Relaxed structures: P63/mmc Mg(0001) on Pnnm RuAs2(001)

4 cells of Mg(0001) on 1 of RuAs2(001), with [1-100] along [100]; the film is strained by −0.3% and −1.4% in the plane and +0.5% along its normal. The learned potential PET-MAD placed the film on the substrate, for up to three pairs of terminations. DFT then relaxed up to 6 Å on each side of the interface, with the rest of the substrate held and the rest of the film rigid, and the same atoms of each slab alone.

The interface (30 As, 20 Mg and 15 Ru atoms), relaxed in r2SCAN+rVV10:
65
Lattice="5.4274 0 0 0 6.1928 0 0 0 48" pbc="T T F"
As 0.889 2.238 7.306
As 4.548 3.947 7.311
Ru 5.427 6.192 7.422
As 3.645 0.828 8.723
As 1.792 5.37 8.72
Ru 2.716 3.097 8.77
As 0.922 2.262 10.245
As 4.51 3.929 10.248
Ru 0.002 0 10.266
As 3.645 0.828 11.737
Ru 2.714 3.097 11.733
As 1.788 5.369 11.736
Ru 0 0 13.233
As 0.925 2.269 13.233
As 4.502 3.923 13.233
As 3.639 0.827 14.729
Ru 2.714 3.096 14.729
As 1.789 5.366 14.729
Ru 0 0 16.225
As 0.925 2.269 16.225
As 4.502 3.923 16.225
As 3.639 0.827 17.721
Ru 2.714 3.096 17.721
As 1.789 5.366 17.721
Ru 0 0 19.217
As 0.925 2.269 19.217
As 4.502 3.923 19.217
As 3.639 0.827 20.712
Ru 2.714 3.096 20.712
As 1.789 5.366 20.712
Ru 0 0 22.208
As 0.925 2.269 22.208
As 4.502 3.923 22.208
As 3.639 0.828 23.704
Ru 2.711 3.099 23.695
As 1.784 5.372 23.707
Ru 5.423 0.005 25.183
As 0.922 2.273 25.185
As 4.494 3.928 25.187
Ru 2.704 3.103 26.641
As 3.661 0.84 26.739
As 1.755 5.367 26.74
Ru 5.423 0.008 28.19
As 0.958 2.28 28.216
As 4.437 3.935 28.212
Mg 2.711 0.001 29.304
Mg 2.702 3.075 30.136
Mg 0.101 4.697 30.445
Mg 5.322 1.473 30.456
Mg 3.472 4.637 32.845
Mg 3.45 1.515 32.851
Mg 0.784 3.074 32.956
Mg 0.79 6.177 33.015
Mg 5.286 1.538 35.532
Mg 2.573 3.086 35.532
Mg 5.286 4.634 35.532
Mg 2.573 6.182 35.532
Mg 3.488 1.534 38.138
Mg 0.774 3.083 38.138
Mg 3.488 4.631 38.138
Mg 0.774 6.179 38.138
Mg 5.286 1.538 40.766
Mg 2.572 3.086 40.766
Mg 5.286 4.635 40.766
Mg 2.572 6.183 40.766

The slab of Pnnm RuAs2(001) alone (30 As and 15 Ru atoms), relaxed in r2SCAN+rVV10:
45
Lattice="5.4274 0 0 0 6.1928 0 0 0 34.56" pbc="T T F"
As 0.889 2.238 6.866
As 4.548 3.947 6.87
Ru 5.427 6.192 6.982
As 3.645 0.828 8.283
Ru 2.716 3.097 8.33
As 1.792 5.37 8.279
Ru 0.002 0 9.826
As 0.922 2.262 9.805
As 4.51 3.929 9.808
As 3.645 0.828 11.296
Ru 2.714 3.097 11.293
As 1.788 5.369 11.296
Ru 0 0 12.793
As 0.925 2.269 12.793
As 4.502 3.923 12.793
As 3.639 0.827 14.289
Ru 2.714 3.096 14.289
As 1.789 5.366 14.289
Ru 0 0 15.785
As 0.925 2.269 15.785
As 4.502 3.923 15.785
As 3.639 0.827 17.28
Ru 2.714 3.096 17.28
As 1.789 5.366 17.28
Ru 0 0 18.776
As 0.925 2.269 18.776
As 4.502 3.923 18.776
As 3.639 0.827 20.272
Ru 2.714 3.096 20.272
As 1.789 5.366 20.272
Ru 0 0 21.768
As 0.925 2.269 21.768
As 4.502 3.923 21.768
As 3.639 0.829 23.262
Ru 2.714 3.096 23.264
As 1.789 5.364 23.261
Ru 0.001 0 24.735
As 0.927 2.27 24.761
As 4.5 3.924 24.76
Ru 2.714 3.096 26.24
As 3.671 0.836 26.281
As 1.758 5.358 26.282
Ru 0.001 0 27.635
As 0.889 2.233 27.714
As 4.539 3.96 27.712

The strained slab of P63/mmc Mg(0001) alone (20 Mg atoms), relaxed in r2SCAN+rVV10:
20
Lattice="5.4274 0 0 0 6.1928 0 0 0 24" pbc="T T F"
Mg 2.507 0.005 6.772
Mg 5.221 1.554 6.775
Mg 2.509 3.1 6.777
Mg 5.224 4.652 6.77
Mg 3.429 1.544 9.399
Mg 0.715 3.096 9.397
Mg 3.431 4.642 9.396
Mg 0.717 6.189 9.396
Mg 2.511 0.001 11.996
Mg 5.225 1.55 11.996
Mg 2.511 3.098 11.996
Mg 5.225 4.646 11.996
Mg 3.426 1.546 14.602
Mg 0.712 3.094 14.602
Mg 3.426 4.642 14.602
Mg 0.712 6.191 14.602
Mg 2.511 0.002 17.23
Mg 5.224 1.55 17.23
Mg 2.511 3.098 17.23
Mg 5.224 4.646 17.23
